Relaxed structures: Pm-3m BaZrO3(100) on I4/mmm Ba2ZnN2(001)

5 cells of BaZrO3(100) on 5 of Ba2ZnN2(001), with [01-2] along [2-10]; the film is strained by −1.2% and −1.2% in the plane and +0.8% along its normal. The learned potential PET-MAD placed the film on the substrate, for up to three pairs of terminations. DFT then relaxed up to 6 Å on each side of the interface, with the rest of the substrate held and the rest of the film rigid, and the same atoms of each slab alone.

The interface (65 Ba, 40 N, 75 O, 20 Zn and 25 Zr atoms), relaxed in r2SCAN+rVV10:
225
Lattice="4.1458 8.2916 0 -8.2916 4.1458 0 0 0 57.6" pbc="T T F"
Ba -8.281 4.144 6.586
Ba -4.135 4.144 6.586
Ba 0.011 4.144 6.586
Ba -4.135 8.29 6.586
Ba 0.011 8.29 6.586
N -2.063 2.071 6.973
N -6.208 6.216 6.973
N -2.063 6.216 6.973
N 2.083 6.216 6.973
N -2.063 10.362 6.973
Zn -2.07 2.073 8.778
Zn -6.216 6.219 8.778
Zn -2.07 6.219 8.778
Zn 2.076 6.219 8.778
Zn -2.07 10.364 8.778
N -2.077 2.079 10.596
N -6.223 6.224 10.596
N -2.077 6.224 10.596
N 2.069 6.224 10.596
N -2.077 10.37 10.596
Ba -4.148 4.145 10.736
Ba -0.003 4.145 10.736
Ba -4.149 8.291 10.736
Ba -0.003 8.291 10.736
Ba 4.143 8.291 10.736
Ba -2.073 2.073 13.17
Ba -6.219 6.219 13.17
Ba -2.073 6.219 13.17
Ba 2.073 6.219 13.17
Ba -2.073 10.364 13.17
N 0 0 13.352
N -4.146 4.146 13.352
N 0 4.146 13.352
N -4.146 8.291 13.352
N 0 8.291 13.352
Zn 0 0 15.176
Zn -4.146 4.146 15.176
Zn 0 4.146 15.176
Zn -4.146 8.291 15.176
Zn 0 8.291 15.176
N 0 0 17
N -4.146 4.146 17
N 0 4.146 17
N -4.146 8.291 17
N 0 8.291 17
Ba -2.073 2.073 17.182
Ba -6.219 6.219 17.182
Ba -2.073 6.219 17.182
Ba 2.073 6.219 17.182
Ba -2.073 10.364 17.182
Ba 0 0 19.627
Ba -4.146 4.146 19.627
Ba 0 4.146 19.627
Ba -4.146 8.292 19.627
Ba 0 8.292 19.627
N -2.073 2.073 19.809
N -6.219 6.219 19.809
N -2.073 6.219 19.809
N 2.073 6.219 19.809
N -2.073 10.364 19.809
Zn -2.073 2.073 21.633
Zn -6.219 6.219 21.633
Zn -2.073 6.219 21.633
Zn 2.073 6.219 21.633
Zn -2.073 10.364 21.633
N -2.073 2.073 23.458
N -6.219 6.219 23.458
N -2.073 6.219 23.458
N 2.073 6.219 23.458
N -2.073 10.364 23.458
Ba 0 0 23.639
Ba -4.146 4.146 23.639
Ba 0 4.146 23.639
Ba -4.146 8.291 23.639
Ba 0 8.291 23.639
Ba -1.737 6.209 25.974
Ba -6.383 6.318 25.984
Ba -2.163 1.952 26.085
Ba -2.091 10.405 26.062
N -4.136 4.066 26.228
N -4.152 8.492 26.257
N -0.061 4.084 26.439
N -8.224 4.214 26.415
N -0.018 8.308 26.355
Ba 2.131 6.118 26.891
Zn -3.994 5.051 27.708
Zn -3.96 7.593 27.782
Zn -0.61 3.662 28.12
Zn -7.609 4.155 28.118
Zn -0.25 8.664 28.105
N -3.783 6.306 29.105
N -1.151 3.208 29.808
N 2.066 5.768 29.815
N -7.084 4.011 29.853
N -0.421 9.015 29.866
Ba -0.85 6.12 30.124
Ba -6.544 6.929 30.106
Ba -3.323 9.508 30.149
Ba -4.159 3.509 30.187
Ba 2.447 8.6 30.163
Zr 2.071 5.691 31.861
O -4.939 8.133 31.949
Zr -1.218 3.207 31.962
Zr -7.056 4.044 32.004
O -2.502 4.88 31.977
O -5.355 5.283 31.992
O -2.11 7.736 31.972
Zr -0.426 8.986 32.029
O 0.005 1.553 32.126
O -2.905 1.959 32.088
O 0.418 4.445 32.109
O 0.817 7.345 32.133
O -1.664 10.662 32.109
O -4.546 11.079 32.128
Zr -3.728 6.504 32.226
O -1.26 3.245 34.162
Ba -4.146 3.552 34.218
O -7.01 4.052 34.173
O 2.103 5.641 34.204
Ba -0.732 6.074 34.201
O -3.733 6.518 34.182
Ba -6.693 6.971 34.199
Ba 2.49 8.567 34.17
O -0.456 8.988 34.171
Ba -3.345 9.488 34.205
O 0.002 1.55 36.274
O -2.91 1.955 36.268
Zr -1.25 3.201 36.268
Zr -7.041 4.041 36.275
O 0.411 4.442 36.292
O -2.495 4.858 36.294
O -5.378 5.277 36.295
Zr 2.085 5.684 36.263
Zr -3.727 6.517 36.336
O 0.83 7.343 36.279
O -2.074 7.752 36.296
O -4.963 8.166 36.309
Zr -0.42 8.993 36.281
O -1.655 10.664 36.283
O -4.546 11.081 36.284
O -1.241 3.199 38.398
Ba -4.144 3.614 38.398
O -7.045 4.029 38.398
O 2.075 5.687 38.398
Ba -0.827 6.101 38.398
O -3.729 6.516 38.398
Ba -6.631 6.931 38.398
Ba 2.49 8.589 38.398
O -0.412 9.004 38.398
Ba -3.314 9.418 38.398
O 0.002 1.541 40.513
O -2.9 1.956 40.513
Zr -1.241 3.199 40.513
Zr -7.045 4.029 40.513
O 0.417 4.443 40.513
O -2.485 4.858 40.513
O -5.387 5.272 40.513
Zr 2.075 5.687 40.513
Zr -3.729 6.516 40.513
O 0.831 7.345 40.513
O -2.071 7.76 40.513
O -4.973 8.174 40.513
Zr -0.412 9.004 40.513
O -1.656 10.662 40.513
O -4.558 11.076 40.513
O -1.241 3.199 42.627
Ba -4.144 3.614 42.627
O -7.045 4.029 42.627
O 2.075 5.687 42.627
Ba -0.827 6.101 42.627
O -3.729 6.516 42.627
Ba -6.631 6.931 42.627
Ba 2.49 8.589 42.627
O -0.412 9.004 42.627
Ba -3.314 9.418 42.627
O 0.002 1.541 44.741
O -2.9 1.956 44.741
Zr -1.241 3.199 44.741
Zr -7.045 4.029 44.741
O 0.417 4.443 44.741
O -2.485 4.858 44.741
O -5.387 5.272 44.741
Zr 2.075 5.687 44.741
Zr -3.729 6.516 44.741
O 0.831 7.345 44.741
O -2.071 7.76 44.741
O -4.973 8.174 44.741
Zr -0.412 9.004 44.741
O -1.656 10.662 44.741
O -4.558 11.076 44.741
O -1.24 3.198 46.842
Ba -4.141 3.614 46.823
O -7.044 4.027 46.842
O 2.076 5.685 46.842
Ba -0.824 6.102 46.823
O -3.728 6.515 46.842
Ba -6.628 6.931 46.823
Ba 2.492 8.589 46.823
O -0.411 9.002 46.842
Ba -3.312 9.418 46.823
O -0.004 1.535 48.977
O -2.901 1.952 48.979
Zr -1.241 3.198 49.002
Zr -7.045 4.027 49.002
O 0.415 4.44 48.979
O -2.492 4.852 48.977
O -5.389 5.269 48.979
Zr 2.076 5.686 49.002
Zr -3.728 6.515 49.002
O 0.825 7.339 48.977
O -2.072 7.756 48.979
O -4.979 8.168 48.977
Zr -0.412 9.002 49.002
O -1.662 10.656 48.977
O -4.56 11.073 48.979
Ba -4.137 3.618 50.926
Ba -0.82 6.105 50.926
Ba -6.624 6.934 50.926
Ba 2.496 8.593 50.926
Ba -3.308 9.422 50.926
O -1.246 3.191 51.056
O -7.05 4.02 51.056
O 2.07 5.678 51.056
O -3.734 6.508 51.056
O -0.417 8.995 51.056

The strained slab of Pm-3m BaZrO3(100) alone (25 Ba, 75 O and 25 Zr atoms), relaxed in r2SCAN+rVV10:
125
Lattice="4.1458 8.2916 0 -8.2916 4.1458 0 0 0 32" pbc="T T F"
O -2.894 1.951 6.543
O 0.423 4.439 6.543
O -5.381 5.268 6.543
O -2.065 7.756 6.543
O -4.552 11.072 6.543
O 0.006 1.538 6.55
Zr -1.239 3.199 6.581
Zr -7.043 4.028 6.581
O -2.481 4.855 6.55
Zr 2.078 5.686 6.581
Zr -3.727 6.515 6.581
O 0.835 7.342 6.55
O -4.969 8.172 6.55
Zr -0.41 9.003 6.581
O -1.652 10.659 6.55
Ba -4.139 3.616 8.514
Ba -0.822 6.103 8.514
Ba -6.626 6.932 8.514
Ba 2.494 8.591 8.514
Ba -3.31 9.42 8.514
O -1.236 3.197 8.58
O -7.04 4.026 8.58
O 2.08 5.684 8.58
O -3.724 6.513 8.58
O -0.407 9.001 8.58
O 0.003 1.539 10.703
O -2.896 1.953 10.699
Zr -1.24 3.2 10.709
Zr -7.044 4.029 10.709
O 0.421 4.44 10.699
O -2.485 4.856 10.703
O -5.383 5.27 10.699
Zr 2.076 5.687 10.709
Zr -3.728 6.516 10.709
O 0.832 7.343 10.703
O -2.067 7.757 10.699
O -4.972 8.172 10.703
Zr -0.411 9.004 10.709
O -1.656 10.66 10.703
O -4.554 11.074 10.699
O -1.238 3.2 12.799
Ba -4.14 3.615 12.799
O -7.042 4.029 12.799
O 2.079 5.688 12.799
Ba -0.824 6.102 12.799
O -3.726 6.517 12.799
Ba -6.628 6.931 12.799
Ba 2.493 8.59 12.799
O -0.409 9.004 12.799
Ba -3.311 9.419 12.799
O 0.006 1.542 14.913
O -2.896 1.956 14.913
Zr -1.238 3.2 14.913
Zr -7.042 4.029 14.913
O 0.42 4.444 14.913
O -2.482 4.859 14.913
O -5.384 5.273 14.913
Zr 2.079 5.688 14.913
Zr -3.726 6.517 14.913
O 0.835 7.346 14.913
O -2.067 7.761 14.913
O -4.969 8.175 14.913
Zr -0.409 9.004 14.913
O -1.653 10.663 14.913
O -4.555 11.077 14.913
O -1.238 3.2 17.027
Ba -4.14 3.615 17.027
O -7.042 4.029 17.027
O 2.079 5.688 17.027
Ba -0.824 6.102 17.027
O -3.726 6.517 17.027
Ba -6.628 6.931 17.027
Ba 2.493 8.59 17.027
O -0.409 9.004 17.027
Ba -3.311 9.419 17.027
O 0.006 1.542 19.141
O -2.896 1.956 19.141
Zr -1.238 3.2 19.141
Zr -7.042 4.029 19.141
O 0.42 4.444 19.141
O -2.482 4.859 19.141
O -5.384 5.273 19.141
Zr 2.079 5.688 19.141
Zr -3.726 6.517 19.141
O 0.835 7.346 19.141
O -2.067 7.761 19.141
O -4.969 8.175 19.141
Zr -0.409 9.004 19.141
O -1.653 10.663 19.141
O -4.555 11.077 19.141
O -1.237 3.199 21.242
Ba -4.138 3.615 21.223
O -7.041 4.028 21.242
O 2.08 5.686 21.242
Ba -0.821 6.103 21.223
O -3.725 6.515 21.242
Ba -6.625 6.932 21.223
Ba 2.496 8.59 21.223
O -0.408 9.003 21.242
Ba -3.308 9.419 21.223
O -0.001 1.536 23.378
O -2.898 1.953 23.379
Zr -1.238 3.199 23.402
Zr -7.042 4.028 23.402
O 0.418 4.44 23.379
O -2.488 4.852 23.378
O -5.386 5.269 23.379
Zr 2.079 5.687 23.402
Zr -3.725 6.516 23.402
O 0.828 7.34 23.378
O -2.069 7.757 23.379
O -4.976 8.169 23.378
Zr -0.409 9.003 23.402
O -1.659 10.656 23.378
O -4.556 11.074 23.379
Ba -4.134 3.619 25.326
Ba -0.817 6.106 25.326
Ba -6.621 6.935 25.326
Ba 2.5 8.594 25.326
Ba -3.304 9.423 25.326
O -1.243 3.192 25.456
O -7.047 4.021 25.456
O 2.074 5.679 25.456
O -3.73 6.508 25.456
O -0.414 8.996 25.456

The interface (65 Ba, 40 N, 75 O, 20 Zn and 25 Zr atoms), relaxed in r2SCAN+rVV10:
225
Lattice="4.1458 8.2916 0 -8.2916 4.1458 0 0 0 60.48" pbc="T T F"
Ba -8.281 4.144 7.849
Ba -4.135 4.144 7.849
Ba 0.011 4.144 7.849
Ba -4.135 8.29 7.849
Ba 0.011 8.29 7.849
N -2.063 2.071 8.236
N -6.208 6.216 8.236
N -2.063 6.216 8.236
N 2.083 6.216 8.236
N -2.063 10.362 8.236
Zn -2.07 2.073 10.042
Zn -6.216 6.219 10.042
Zn -2.07 6.219 10.042
Zn 2.076 6.219 10.042
Zn -2.07 10.364 10.042
N -2.077 2.079 11.859
N -6.223 6.224 11.859
N -2.077 6.224 11.859
N 2.069 6.224 11.859
N -2.077 10.37 11.859
Ba -4.148 4.145 12
Ba -0.003 4.145 12
Ba -4.149 8.291 12
Ba -0.003 8.291 12
Ba 4.143 8.291 12
Ba -2.073 2.073 14.434
Ba -6.219 6.219 14.434
Ba -2.073 6.219 14.434
Ba 2.073 6.219 14.434
Ba -2.073 10.364 14.434
N 0 0 14.615
N -4.146 4.146 14.615
N 0 4.146 14.615
N -4.146 8.291 14.615
N 0 8.291 14.615
Zn 0 0 16.439
Zn -4.146 4.146 16.439
Zn 0 4.146 16.439
Zn -4.146 8.291 16.439
Zn 0 8.291 16.439
N 0 0 18.264
N -4.146 4.146 18.264
N 0 4.146 18.264
N -4.146 8.291 18.264
N 0 8.291 18.264
Ba -2.073 2.073 18.445
Ba -6.219 6.219 18.445
Ba -2.073 6.219 18.445
Ba 2.073 6.219 18.445
Ba -2.073 10.364 18.445
Ba 0 0 20.891
Ba -4.146 4.146 20.891
Ba 0 4.146 20.891
Ba -4.146 8.292 20.891
Ba 0 8.292 20.891
N -2.073 2.073 21.072
N -6.219 6.219 21.072
N -2.073 6.219 21.072
N 2.073 6.219 21.072
N -2.073 10.364 21.072
Zn -2.073 2.073 22.896
Zn -6.219 6.219 22.896
Zn -2.073 6.219 22.896
Zn 2.073 6.219 22.896
Zn -2.073 10.364 22.896
N -2.073 2.073 24.721
N -6.219 6.219 24.721
N -2.073 6.219 24.721
N 2.073 6.219 24.721
N -2.073 10.364 24.721
Ba 0 0 24.902
Ba -4.146 4.146 24.902
Ba 0 4.146 24.902
Ba -4.146 8.291 24.902
Ba 0 8.291 24.902
Ba -1.968 2.082 27.322
Ba -2.063 6.112 27.322
Ba 1.969 6.207 27.322
Ba -6.228 6.322 27.321
Ba -2.072 10.363 27.276
N 0.001 4.146 27.501
N -4.263 4.223 27.615
N -4.029 8.215 27.61
N 4.071 8.175 27.612
N 0.078 8.409 27.613
Zn -0.001 4.144 29.3
Zn -5.037 4.461 29.276
Zn -3.261 7.974 29.273
Zn 0.317 9.177 29.276
Zn -4.462 11.55 29.274
N -5.669 4.924 30.947
N 3.362 6.772 30.943
N -2.632 7.506 30.944
N 0.779 9.808 30.948
N -0.002 4.143 31.103
Ba -0.505 1.352 31.171
Ba -2.791 4.646 31.169
Ba 0.509 6.931 31.169
Ba -5.502 7.777 31.171
Ba -2.074 10.359 31.218
O -0.411 1.246 33.704
O -2.891 4.554 33.704
O 0.411 7.031 33.704
O -5.401 7.87 33.704
O -2.074 10.357 33.72
Ba -5.795 4.955 33.776
Ba -2.497 7.471 33.775
Ba 0.813 9.934 33.776
Ba -4.96 10.784 33.776
Ba -0.001 4.141 33.869
Zr -0.416 1.234 35.8
O -1.661 2.894 35.827
O -4.567 3.317 35.812
Zr -2.906 4.554 35.8
O 1.659 5.383 35.828
O -1.244 5.798 35.829
O -4.146 6.212 35.809
O -7.047 6.625 35.829
Zr 0.415 7.045 35.8
Zr -5.387 7.87 35.8
O 2.073 8.284 35.805
O -0.823 8.705 35.815
O -3.726 9.106 35.813
Zr -2.074 10.358 35.812
O -3.326 12.009 35.816
O -0.418 1.232 37.931
Ba 0 4.141 37.944
O -2.908 4.555 37.931
Ba -5.805 4.973 37.94
Ba 3.313 6.627 37.941
O 0.417 7.046 37.931
Ba -2.487 7.454 37.94
O -5.385 7.869 37.931
Ba 0.833 9.946 37.941
O -2.073 10.358 37.932
Zr -0.415 1.238 40.037
O -1.659 2.896 40.037
O -4.561 3.311 40.037
Zr -2.902 4.554 40.037
O 1.658 5.383 40.037
O -1.244 5.798 40.037
O -4.146 6.213 40.037
O -7.048 6.627 40.037
Zr 0.414 7.042 40.037
Zr -5.39 7.871 40.037
O 2.072 8.286 40.037
O -0.83 8.7 40.037
O -3.732 9.115 40.037
Zr -2.073 10.358 40.037
O -3.317 12.017 40.037
O -0.415 1.238 42.151
Ba -0.001 4.14 42.151
O -2.902 4.554 42.151
Ba -5.805 4.969 42.151
O 0.414 7.042 42.151
Ba -2.488 7.456 42.151
O -5.39 7.871 42.151
Ba 0.829 9.944 42.151
O -2.073 10.358 42.151
Ba -4.975 10.773 42.151
Zr -0.415 1.238 44.265
O -1.659 2.896 44.265
O -4.561 3.311 44.265
Zr -2.902 4.554 44.265
O 1.658 5.383 44.265
O -1.244 5.798 44.265
O -4.146 6.213 44.265
O -7.048 6.627 44.265
Zr 0.414 7.042 44.265
Zr -5.39 7.871 44.265
O 2.072 8.286 44.265
O -0.83 8.7 44.265
O -3.732 9.115 44.265
Zr -2.073 10.358 44.265
O -3.317 12.017 44.265
O -0.415 1.238 46.379
Ba -0.001 4.14 46.379
O -2.902 4.554 46.379
Ba -5.805 4.969 46.379
O 0.414 7.042 46.379
Ba -2.488 7.456 46.379
O -5.39 7.871 46.379
Ba 0.829 9.944 46.379
O -2.073 10.358 46.379
Ba -4.975 10.773 46.379
Zr -0.418 1.237 48.469
O -1.659 2.895 48.474
O -4.56 3.308 48.479
Zr -2.905 4.553 48.469
O 1.658 5.383 48.474
O -1.243 5.795 48.479
O -4.146 6.212 48.474
O -7.047 6.624 48.479
Zr 0.411 7.041 48.469
Zr -5.393 7.87 48.469
O 2.074 8.283 48.479
O -0.83 8.699 48.474
O -3.731 9.112 48.479
Zr -2.076 10.357 48.469
O -3.317 12.016 48.474
O -0.413 1.235 50.599
O -2.9 4.552 50.599
O 0.417 7.039 50.599
O -5.388 7.868 50.599
O -2.071 10.356 50.599
Ba -0.002 4.14 50.665
Ba -5.806 4.969 50.665
Ba -2.489 7.456 50.665
Ba 0.828 9.944 50.665
Ba -4.976 10.773 50.665
Zr -0.418 1.235 52.598
O -1.656 2.894 52.627
O -4.557 3.306 52.635
Zr -2.905 4.552 52.598
O 1.66 5.381 52.627
O -1.241 5.793 52.635
O -4.144 6.21 52.627
O -7.045 6.622 52.635
Zr 0.411 7.039 52.598
Zr -5.393 7.868 52.598
O 2.076 8.281 52.635
O -0.827 8.698 52.627
O -3.728 9.11 52.635
Zr -2.076 10.356 52.598
O -3.315 12.014 52.627

The strained slab of Pm-3m BaZrO3(100) alone (25 Ba, 75 O and 25 Zr atoms), relaxed in r2SCAN+rVV10:
125
Lattice="4.1458 8.2916 0 -8.2916 4.1458 0 0 0 32" pbc="T T F"
O -0.416 1.234 6.543
O -2.903 4.55 6.543
O 0.413 7.038 6.543
O -5.391 7.867 6.543
O -2.074 10.354 6.543
Ba 0 4.142 6.672
Ba -5.804 4.971 6.672
Ba -2.488 7.458 6.672
Ba 0.829 9.946 6.672
Ba -4.975 10.775 6.672
Zr -0.416 1.237 8.599
O -1.661 2.893 8.628
O -4.561 3.308 8.627
Zr -2.903 4.554 8.599
O 1.655 5.38 8.628
O -1.244 5.795 8.627
O -4.149 6.21 8.628
O -7.049 6.625 8.627
Zr 0.413 7.041 8.599
Zr -5.391 7.87 8.599
O 2.072 8.283 8.627
O -0.832 8.697 8.628
O -3.732 9.112 8.627
Zr -2.074 10.358 8.599
O -3.32 12.014 8.628
O -0.416 1.236 10.755
Ba 0 4.141 10.78
O -2.903 4.553 10.755
Ba -5.804 4.97 10.78
O 0.413 7.04 10.755
Ba -2.487 7.457 10.78
O -5.391 7.869 10.755
Ba 0.829 9.945 10.78
O -2.074 10.357 10.755
Ba -4.975 10.774 10.78
Zr -0.416 1.237 12.86
O -1.659 2.896 12.86
O -4.561 3.31 12.86
Zr -2.903 4.554 12.86
O 1.657 5.383 12.86
O -1.245 5.798 12.86
O -4.147 6.212 12.86
O -7.049 6.627 12.86
Zr 0.414 7.042 12.86
Zr -5.391 7.871 12.86
O 2.072 8.285 12.86
O -0.83 8.7 12.86
O -3.732 9.114 12.86
Zr -2.074 10.358 12.86
O -3.318 12.016 12.86
O -0.416 1.237 14.974
Ba -0.001 4.139 14.974
O -2.903 4.554 14.974
Ba -5.805 4.969 14.974
O 0.414 7.042 14.974
Ba -2.489 7.456 14.974
O -5.391 7.871 14.974
Ba 0.828 9.944 14.974
O -2.074 10.358 14.974
Ba -4.976 10.773 14.974
Zr -0.416 1.237 17.088
O -1.659 2.896 17.088
O -4.561 3.31 17.088
Zr -2.903 4.554 17.088
O 1.657 5.383 17.088
O -1.245 5.798 17.088
O -4.147 6.212 17.088
O -7.049 6.627 17.088
Zr 0.414 7.042 17.088
Zr -5.391 7.871 17.088
O 2.072 8.285 17.088
O -0.83 8.7 17.088
O -3.732 9.114 17.088
Zr -2.074 10.358 17.088
O -3.318 12.016 17.088
O -0.416 1.237 19.202
Ba -0.001 4.139 19.202
O -2.903 4.554 19.202
Ba -5.805 4.969 19.202
O 0.414 7.042 19.202
Ba -2.489 7.456 19.202
O -5.391 7.871 19.202
Ba 0.828 9.944 19.202
O -2.074 10.358 19.202
Ba -4.976 10.773 19.202
Zr -0.418 1.236 21.293
O -1.66 2.895 21.298
O -4.56 3.307 21.302
Zr -2.906 4.553 21.293
O 1.657 5.382 21.298
O -1.244 5.795 21.302
O -4.147 6.211 21.298
O -7.048 6.624 21.302
Zr 0.411 7.04 21.293
Zr -5.393 7.87 21.293
O 2.073 8.283 21.302
O -0.83 8.699 21.298
O -3.731 9.112 21.302
Zr -2.077 10.357 21.293
O -3.318 12.015 21.298
O -0.413 1.235 23.422
O -2.901 4.551 23.422
O 0.416 7.039 23.422
O -5.388 7.868 23.422
O -2.071 10.355 23.422
Ba -0.002 4.139 23.488
Ba -5.806 4.968 23.488
Ba -2.49 7.456 23.488
Ba 0.827 9.943 23.488
Ba -4.977 10.772 23.488
Zr -0.418 1.235 25.421
Zr -2.906 4.551 25.421
Zr 0.411 7.039 25.421
Zr -5.393 7.868 25.421
Zr -2.077 10.355 25.421
O -1.657 2.893 25.45
O -4.558 3.306 25.458
O 1.66 5.381 25.45
O -1.241 5.793 25.458
O -4.144 6.21 25.45
O -7.045 6.622 25.458
O 2.075 8.28 25.458
O -0.828 8.697 25.45
O -3.729 9.11 25.458
O -3.315 12.014 25.45
